Relaxed structures from a DFT study of GeCl4 adsorbed on α-cristobalite SiO2(101) with 2.4 OSiMe3 and 2.4 OH per nm²

They can include metastable forms and reference structures, such as a clean host or a free molecule. Learned potentials proposed many of the starting structures, and made any amorphous part.

A slab (C12Cl4GeH48O64Si36), relaxed in r2SCAN+rVV10 with the first 40 atoms held:
165
Lattice="12.8567 0 0 -2.0524 12.6918 0 0 0 33" pbc="T T F"
H 7.08 2.814 5
H 3.353 5.987 5
H -0.375 9.16 5
H 8.755 12.333 5
H 1.73 0.184 5.474
H 10.859 3.357 5.474
H 7.132 6.53 5.474
H 3.405 9.703 5.474
O 5.86 1.102 6.332
O 2.133 4.275 6.332
O 11.262 7.448 6.332
O 7.535 10.621 6.332
Si 6.589 2.542 6.355
Si 2.862 5.715 6.355
Si -0.866 8.888 6.355
Si 8.264 12.061 6.355
Si 2.254 0.294 6.843
O 9.267 0.518 6.773
Si 11.383 3.467 6.843
O 5.539 3.691 6.773
Si 7.656 6.64 6.843
O 1.812 6.864 6.773
Si 3.929 9.813 6.843
O 10.941 10.037 6.773
O 0 2.816 6.898
O 9.129 5.989 6.898
O 5.402 9.162 6.898
O 1.675 12.335 6.898
Si 5.232 0.017 7.345
O 2.383 1.84 7.29
Si 1.505 3.19 7.345
O 11.512 5.013 7.29
Si 10.634 6.363 7.345
O 7.785 8.186 7.29
Si 6.907 9.536 7.345
O 4.058 11.358 7.29
O 7.806 2.577 7.414
O 4.078 5.75 7.414
O 0.351 8.923 7.414
O 9.48 12.096 7.414
Si 9.104 1.723 7.832
Si 5.377 4.892 7.848
Si 1.648 8.069 7.84
O 10.411 2.671 7.866
O 6.681 5.845 7.866
O 2.957 9.016 7.866
Si 10.777 11.235 7.856
O -0.774 12.189 7.866
O 5.278 0.631 8.836
O 1.526 3.799 8.849
O 10.685 7 8.827
O 6.928 10.149 8.849
O 8.877 1.124 9.306
O 5.183 4.299 9.337
O 1.427 7.488 9.326
O 10.582 10.645 9.348
O 9.575 5.081 10.199
Si 4.816 0.204 10.32
O 0.47 1.896 10.303
Si 10.226 6.558 10.309
O 5.83 8.247 10.262
Si 6.482 9.724 10.344
O 2.083 11.43 10.253
Si 1.105 3.382 10.354
O 11.082 0.576 10.662
Si 9.589 1.173 10.748
O 3.605 6.931 10.707
O 7.358 3.771 10.77
Si 5.849 4.34 10.81
Si 2.112 7.537 10.784
O -0.132 10.095 10.811
Si -1.64 10.672 10.839
O 3.717 1.256 10.854
O 0 4.404 10.946
O 9.114 7.59 10.856
O 5.381 10.749 10.94
O 6.08 0.25 11.32
Si 12.537 0.89 11.298
O 9.687 2.686 11.316
O 2.382 3.448 11.339
Si 8.869 4.077 11.259
O 11.489 6.598 11.309
Si 5.08 7.241 11.285
Si 1.368 10.434 11.317
O 5.905 5.855 11.385
O 2.197 9.045 11.371
O 7.737 9.757 11.356
O -1.569 12.186 11.417
O 8.701 0.269 11.732
Si 3.615 2.53 11.843
O 4.968 3.416 11.793
O 1.234 6.624 11.771
O 10.314 9.758 11.816
Si 5.294 12.088 11.85
Si -0.115 5.739 11.858
Si 8.975 8.851 11.867
O 12.439 1.494 12.8
O 8.947 4.69 12.757
O 5.043 7.845 12.792
O 1.41 11.059 12.814
H 12.083 2.38 12.92
H 8.47 5.505 12.941
H 4.628 8.703 12.929
H 1.081 11.954 12.951
O 3.373 1.984 13.334
O 8.717 8.292 13.345
O -0.32 5.353 13.404
O 5.127 11.736 13.409
H 7.603 2.204 13.575
H -0.07 8.441 13.578
H 11.084 8.104 13.9
H 5.943 1.755 13.96
H 6.647 6.072 14.086
H 9.881 0.625 14.157
H 3.817 4.938 14.224
H 6.408 9.865 14.197
C 6.967 1.743 14.335
C -0.77 8.037 14.317
H 0.934 3.597 14.411
Si 7.554 0.016 14.72
H 5.212 3.984 14.724
H 2.16 6.793 14.653
Si -0.259 6.309 14.775
Si 7.985 8.041 14.813
Si 3.165 2.623 14.861
C 4.164 4.193 14.946
C 7.326 6.302 14.912
C 9.398 0.088 14.975
H 0.81 1.952 15.034
H 8.097 5.532 14.973
H 7.81 11.795 15.045
C 1.351 2.894 15.133
C 6.599 9.25 15.076
H 7.015 2.381 15.222
H -0.723 8.695 15.189
H 5.67 8.734 15.326
Cl -1.897 11.85 15.308
C 1.479 6.436 15.43
H 10.471 5.354 15.606
H 1.869 5.499 15.82
H 6.729 6.225 15.826
H 3.328 0.391 15.912
H 9.624 0.625 15.901
H 4.115 4.652 15.937
H 6.846 9.918 15.902
H 3.579 11.752 15.94
H 4.863 1.253 16.037
C 11.49 5.439 15.991
H 9.718 9.297 16.002
C 3.783 1.371 16.084
H 1.166 3.284 16.137
H 10.047 7.574 16.144
C 9.256 8.318 16.141
H 11.863 4.424 16.152
H 1.496 7.171 16.24
C 4.62 11.97 16.184
H 5.088 11.038 16.501
H 11.453 5.94 16.961
H 4.629 12.655 17.036
H 3.524 1.677 17.101
H 8.775 8.311 17.122
Ge 10.881 11.748 17.417
Cl -0.742 10.161 18.085
Cl 8.896 11.431 18.088
Cl 0.757 0.876 18.259

A slab (C12Cl4GeH48O64Si36), relaxed in r2SCAN+rVV10 with the first 40 atoms held:
165
Lattice="12.8567 0 0 -2.0524 12.6918 0 0 0 33" pbc="T T F"
H 7.08 2.814 5
H 3.353 5.987 5
H -0.375 9.16 5
H 8.755 12.333 5
H 1.73 0.184 5.474
H 10.859 3.357 5.474
H 7.132 6.53 5.474
H 3.405 9.703 5.474
O 5.86 1.102 6.332
O 2.133 4.275 6.332
O 11.262 7.448 6.332
O 7.535 10.621 6.332
Si 6.589 2.542 6.355
Si 2.862 5.715 6.355
Si -0.866 8.888 6.355
Si 8.264 12.061 6.355
Si 2.254 0.294 6.843
O 9.267 0.518 6.773
Si 11.383 3.467 6.843
O 5.539 3.691 6.773
Si 7.656 6.64 6.843
O 1.812 6.864 6.773
Si 3.929 9.813 6.843
O 10.941 10.037 6.773
O 0 2.816 6.898
O 9.129 5.989 6.898
O 5.402 9.162 6.898
O 1.675 12.335 6.898
Si 5.232 0.017 7.345
O 2.383 1.84 7.29
Si 1.505 3.19 7.345
O 11.512 5.013 7.29
Si 10.634 6.363 7.345
O 7.785 8.186 7.29
Si 6.907 9.536 7.345
O 4.058 11.358 7.29
O 7.806 2.577 7.414
O 4.078 5.75 7.414
O 0.351 8.923 7.414
O 9.48 12.096 7.414
Si 9.104 1.722 7.834
Si 5.377 4.891 7.847
Si 1.649 8.069 7.839
O 10.411 2.67 7.866
O 6.681 5.845 7.866
O 2.957 9.016 7.865
Si 10.777 11.234 7.856
O -0.774 12.19 7.866
O 5.279 0.633 8.836
O 10.679 7.004 8.826
O 6.941 10.149 8.847
O 1.514 3.8 8.851
O 8.878 1.122 9.309
O 5.182 4.296 9.335
O 1.429 7.488 9.324
O 10.584 10.642 9.348
O 9.597 5.073 10.206
O 2.089 11.423 10.241
Si 4.823 0.196 10.319
O 0.474 1.896 10.313
Si 10.238 6.556 10.31
O 5.855 8.233 10.252
Si 6.497 9.714 10.338
Si 1.11 3.381 10.362
O 11.084 0.574 10.666
O 7.369 3.771 10.747
O 3.621 6.937 10.688
Si 9.587 1.164 10.754
Si 5.859 4.333 10.803
Si 2.127 7.537 10.776
O -0.127 10.093 10.808
Si -1.635 10.669 10.837
O 3.723 1.24 10.868
O 9.123 7.575 10.878
O 5.387 10.735 10.92
O 0.012 4.394 10.986
O 6.089 0.235 11.317
Si 12.539 0.885 11.301
O 9.682 2.676 11.327
O 2.403 3.446 11.327
Si 8.874 4.072 11.257
O 11.513 6.605 11.293
Si 5.095 7.235 11.276
Si 1.375 10.431 11.31
O 5.91 5.845 11.385
O 2.205 9.043 11.368
O 7.748 9.752 11.355
O -1.565 12.182 11.414
O 8.705 0.253 11.738
Si 3.629 2.526 11.843
O 4.988 3.4 11.786
O 1.26 6.616 11.764
O 10.322 9.752 11.815
Si 5.3 12.065 11.841
Si -0.099 5.75 11.868
Si 8.982 8.847 11.875
O 12.444 1.481 12.807
O 8.934 4.686 12.756
O 5.053 7.845 12.779
O 1.42 11.062 12.804
H 12.071 2.359 12.933
H 8.499 5.527 12.922
H 4.662 8.714 12.912
H 1.091 11.956 12.939
O 3.382 1.997 13.34
O -0.315 5.424 13.426
O 8.719 8.302 13.358
O 5.124 11.673 13.389
H -0.019 8.529 13.491
H 7.608 2.118 13.639
H 11.148 8.204 13.876
H 5.927 1.697 13.97
H 3.915 4.951 14.223
H 9.847 0.408 14.267
H 6.777 6.014 14.253
C -0.693 8.148 14.264
H 6.405 9.844 14.304
C 6.94 1.658 14.373
H 0.992 3.705 14.369
H 2.249 6.866 14.498
H 5.277 3.952 14.727
Si 5.427 12.605 14.746
Si -0.172 6.431 14.755
Si 3.184 2.659 14.859
C 4.236 4.195 14.945
Si 8.048 8.054 14.855
H 0.806 2.078 15.026
H 8.315 5.548 15.019
C 7.507 6.281 15.024
C 1.38 3.003 15.109
H -0.62 8.833 15.112
C 6.565 9.144 15.123
C 7.255 12.648 15.103
H 5.658 8.545 15.228
H 6.976 2.279 15.272
C 1.598 6.554 15.319
H 7.687 11.665 15.289
Cl 10.881 12.061 15.364
H 10.592 5.545 15.743
H 1.988 5.625 15.73
H 3.399 11.699 15.809
H 3.242 0.433 15.932
H 4.198 4.652 15.937
H 9.498 0.573 15.987
H 6.99 6.184 15.983
H 9.684 9.493 15.975
H 6.696 9.724 16.039
H 4.812 1.229 16.065
C 3.738 1.394 16.1
H 1.203 3.421 16.103
C 11.631 5.634 16.066
H 1.667 7.32 16.098
H 10.185 7.81 16.128
C 9.325 8.475 16.138
C 4.439 11.826 16.116
H 11.999 4.624 16.262
H 4.829 10.841 16.369
H 11.652 6.187 17.008
H 4.45 12.436 17.023
H 3.482 1.722 17.111
H 8.875 8.436 17.134
Ge 10.917 11.958 17.473
Cl -0.575 10.453 18.071
Cl 8.993 11.512 18.24
Cl 0.706 1.131 18.283

A slab (C12Cl4GeH48O64Si36), relaxed in r2SCAN+rVV10 with the first 40 atoms held:
165
Lattice="12.8567 0 0 -2.0524 12.6918 0 0 0 33" pbc="T T F"
H 7.08 2.814 5
H 3.353 5.987 5
H -0.375 9.16 5
H 8.755 12.333 5
H 1.73 0.184 5.474
H 10.859 3.357 5.474
H 7.132 6.53 5.474
H 3.405 9.703 5.474
O 5.86 1.102 6.332
O 2.133 4.275 6.332
O 11.262 7.448 6.332
O 7.535 10.621 6.332
Si 6.589 2.542 6.355
Si 2.862 5.715 6.355
Si -0.866 8.888 6.355
Si 8.264 12.061 6.355
Si 2.254 0.294 6.843
O 9.267 0.518 6.773
Si 11.383 3.467 6.843
O 5.539 3.691 6.773
Si 7.656 6.64 6.843
O 1.812 6.864 6.773
Si 3.929 9.813 6.843
O 10.941 10.037 6.773
O 0 2.816 6.898
O 9.129 5.989 6.898
O 5.402 9.162 6.898
O 1.675 12.335 6.898
Si 5.232 0.017 7.345
O 2.383 1.84 7.29
Si 1.505 3.19 7.345
O 11.512 5.013 7.29
Si 10.634 6.363 7.345
O 7.785 8.186 7.29
Si 6.907 9.536 7.345
O 4.058 11.358 7.29
O 7.806 2.577 7.414
O 4.078 5.75 7.414
O 0.351 8.923 7.414
O 9.48 12.096 7.414
Si 9.104 1.72 7.841
Si 5.377 4.892 7.847
Si 1.649 8.071 7.833
O 10.41 2.671 7.867
O 6.682 5.843 7.865
O 2.958 9.016 7.865
Si 10.777 11.235 7.853
O -0.774 12.19 7.865
O 5.282 0.641 8.832
O 10.68 6.981 8.837
O 6.971 10.151 8.841
O 1.491 3.792 8.861
O 8.888 1.121 9.32
O 5.174 4.3 9.334
O 1.419 7.49 9.313
O 10.582 10.641 9.343
O 5.891 8.208 10.216
O 2.077 11.415 10.196
Si 4.811 0.187 10.305
O 0.437 1.902 10.33
O 9.611 5.058 10.258
Si 10.248 6.545 10.329
Si 6.51 9.697 10.319
Si 1.096 3.377 10.379
O 3.633 6.952 10.641
O 11.064 0.562 10.726
O 7.361 3.777 10.734
Si 9.563 1.144 10.784
Si 5.85 4.333 10.802
Si 2.139 7.541 10.751
O -0.127 10.086 10.797
Si -1.631 10.673 10.829
O 3.712 1.228 10.858
O 9.134 7.573 10.885
O 5.371 10.711 10.852
O 0.012 4.383 11.049
Si 5.101 7.242 11.249
O 6.067 0.205 11.313
Si 12.533 0.879 11.33
O 2.399 3.426 11.333
Si 8.854 4.06 11.287
O 11.521 6.6 11.316
Si 1.377 10.433 11.283
O 9.64 2.651 11.375
O 5.892 5.841 11.394
O 2.208 9.045 11.351
O 7.741 9.744 11.36
O -1.552 12.185 11.401
O 8.669 0.213 11.746
O 1.285 6.604 11.731
Si 3.631 2.51 11.84
O 4.988 3.386 11.779
O 10.321 9.765 11.808
Si 5.269 12.01 11.812
Si -0.082 5.763 11.897
Si 8.99 8.85 11.874
O 5.036 7.888 12.734
O 12.474 1.455 12.846
O 8.875 4.66 12.794
H 4.662 8.768 12.846
O 1.44 11.088 12.766
H 8.525 5.543 12.943
H 1.101 11.98 12.891
H 12.084 2.321 12.995
H 0.088 8.618 13.17
O 3.41 1.973 13.337
O 5.067 11.532 13.333
O 8.739 8.31 13.357
O -0.252 5.536 13.487
H 7.869 1.925 13.831
H 11.362 8.341 13.878
H 2.57 6.833 14.005
H 6.166 1.561 14.122
C -0.425 8.328 14.088
H 7.718 11.31 14.198
H 4.219 4.819 14.314
H 1.147 3.81 14.422
C 7.176 1.438 14.522
H 9.98 0.289 14.676
Si 0.166 6.663 14.667
H 6.321 9.528 14.716
Si 5.532 12.322 14.73
H -0.213 9.103 14.829
Si 3.268 2.59 14.878
H 5.47 3.704 14.861
C 2.008 6.713 14.933
C 7.377 12.067 14.91
H 0.867 2.175 15.014
C 4.442 4.029 15.036
H 9.477 5.918 15.031
H 5.938 7.848 15.049
Si 8.383 8.165 14.97
C 1.492 3.062 15.137
H 7.718 5.778 15.064
C 6.623 8.658 15.299
Cl 10.562 3.054 15.44
H 2.368 5.815 15.435
C 8.565 6.368 15.425
H 9.742 10.187 15.449
H 7.234 1.974 15.473
H 2.248 7.566 15.575
H 3.156 0.312 15.826
H 3.48 11.535 15.83
C 9.566 9.23 15.944
H 7.665 11.735 15.909
H 4.394 4.471 16.035
H 4.77 0.996 16.053
C 3.705 1.227 16.064
H 1.334 3.453 16.146
H 10.532 8.743 16.082
C 4.537 11.554 16.101
H 11.157 6.132 16.26
C -0.612 6.164 16.278
H 4.848 10.527 16.295
H 6.503 8.899 16.358
H 8.586 6.26 16.514
H -0.254 5.18 16.585
Cl 12.313 0.397 16.902
H 9.154 9.439 16.935
H 4.637 12.118 17.032
H 3.436 1.514 17.084
H -0.309 6.877 17.051
Ge 10.976 2.003 17.227
Cl 9.153 1.259 18.021
Cl 11.829 3.309 18.661

A slab (C12H48O64Si36), relaxed in r2SCAN+rVV10 with the first 40 atoms held:
160
Lattice="12.8567 0 0 -2.0524 12.6918 0 0 0 29" pbc="T T F"
H 7.08 2.814 5
H 3.353 5.987 5
H -0.375 9.16 5
H 8.755 12.333 5
H 1.73 0.184 5.474
H 10.859 3.357 5.474
H 7.132 6.53 5.474
H 3.405 9.703 5.474
O 5.86 1.102 6.332
O 2.133 4.275 6.332
O 11.262 7.448 6.332
O 7.535 10.621 6.332
Si 6.589 2.542 6.355
Si 2.862 5.715 6.355
Si -0.866 8.888 6.355
Si 8.264 12.061 6.355
Si 2.254 0.294 6.843
O 9.267 0.518 6.773
Si 11.383 3.467 6.843
O 5.539 3.691 6.773
Si 7.656 6.64 6.843
O 1.812 6.864 6.773
Si 3.929 9.813 6.843
O 10.941 10.037 6.773
O 0 2.816 6.898
O 9.129 5.989 6.898
O 5.402 9.162 6.898
O 1.675 12.335 6.898
Si 5.232 0.017 7.345
O 2.383 1.84 7.29
Si 1.505 3.19 7.345
O 11.512 5.013 7.29
Si 10.634 6.363 7.345
O 7.785 8.186 7.29
Si 6.907 9.536 7.345
O 4.058 11.358 7.29
O 7.806 2.577 7.414
O 4.078 5.75 7.414
O 0.351 8.923 7.414
O 9.48 12.096 7.414
Si 9.104 1.722 7.835
Si 5.377 4.891 7.847
Si 1.649 8.069 7.839
O 10.41 2.671 7.866
O 6.681 5.844 7.866
O 2.957 9.015 7.865
Si 10.778 11.235 7.854
O -0.774 12.19 7.865
O 5.281 0.634 8.836
O 10.677 7.001 8.828
O 6.939 10.15 8.846
O 1.518 3.802 8.851
O 8.881 1.123 9.31
O 5.179 4.295 9.333
O 1.429 7.486 9.323
O 10.586 10.64 9.344
O 9.609 5.068 10.218
O 2.117 11.406 10.234
Si 4.838 0.185 10.321
O 0.484 1.888 10.301
Si 10.249 6.551 10.316
O 5.879 8.223 10.258
Si 6.51 9.709 10.34
Si 1.121 3.372 10.359
O 11.092 0.576 10.656
O 7.374 3.767 10.73
O 3.634 6.938 10.669
Si 9.596 1.162 10.753
Si 5.862 4.323 10.798
Si 2.137 7.527 10.771
O -0.112 10.096 10.789
Si -1.62 10.669 10.828
O 3.731 1.215 10.882
O 9.138 7.567 10.896
O 5.398 10.721 10.936
O 0.022 4.378 10.992
O 6.107 0.228 11.313
Si 12.548 0.883 11.294
O 9.683 2.672 11.333
O 2.415 3.429 11.323
Si 8.872 4.067 11.259
O 11.534 6.599 11.287
Si 5.104 7.227 11.272
O 7.771 9.756 11.342
Si 1.389 10.424 11.301
O 5.91 5.833 11.388
O 2.208 9.03 11.373
O -1.553 12.182 11.404
O 8.722 0.242 11.737
Si 3.639 2.51 11.846
O 5 3.381 11.78
O 1.281 6.595 11.759
O 10.345 9.749 11.809
Si 5.315 12.059 11.847
Si -0.084 5.739 11.867
Si 9.001 8.853 11.875
O 12.449 1.486 12.797
O 8.909 4.678 12.76
O 5.048 7.835 12.775
O 1.43 11.063 12.792
H 12.069 2.362 12.911
H 8.467 5.517 12.921
H 4.673 8.713 12.9
H 1.082 11.951 12.92
O 3.393 1.994 13.348
O -0.305 5.418 13.427
O 8.732 8.332 13.364
H 0.027 8.503 13.419
O 5.141 11.68 13.399
H 7.665 2.122 13.637
H 11.196 8.225 13.844
H 5.976 1.72 13.949
H 3.888 4.962 14.157
C -0.639 8.158 14.214
H 9.891 0.3 14.285
H 6.406 9.872 14.349
C 6.984 1.673 14.365
H 0.941 3.634 14.395
H 6.9 6.039 14.451
H 2.28 6.823 14.501
H 5.259 3.985 14.68
Si -0.152 6.442 14.742
Si 5.444 12.615 14.753
Si 3.189 2.675 14.857
C 4.217 4.23 14.899
Si 8.113 8.142 14.889
H 0.845 1.999 15.049
H -0.534 8.864 15.041
C 1.374 2.951 15.127
H 8.518 5.651 15.071
C 7.684 6.348 15.15
H 5.681 8.475 15.136
C 6.554 9.128 15.13
C 7.267 12.628 15.142
H 7.015 2.3 15.26
C 1.614 6.531 15.317
H 7.659 11.649 15.418
H 1.977 5.593 15.732
H 10.579 5.678 15.757
H 3.389 11.768 15.81
H 4.185 4.716 15.877
H 9.687 9.759 15.895
H 3.324 0.477 15.98
H 9.511 0.618 15.976
H 4.858 1.339 16.128
C 3.777 1.46 16.133
H 1.191 3.359 16.125
C 11.624 5.71 16.066
H 1.696 7.295 16.095
H 10.28 8.116 16.13
C 9.384 8.732 16.115
H 6.596 9.649 16.088
C 4.433 11.855 16.116
H 7.262 6.238 16.154
H 11.938 4.684 16.272
H 4.791 10.853 16.351
H 11.686 6.274 17
H 4.468 12.451 17.03
H 3.484 1.803 17.128
H 8.951 8.722 17.119
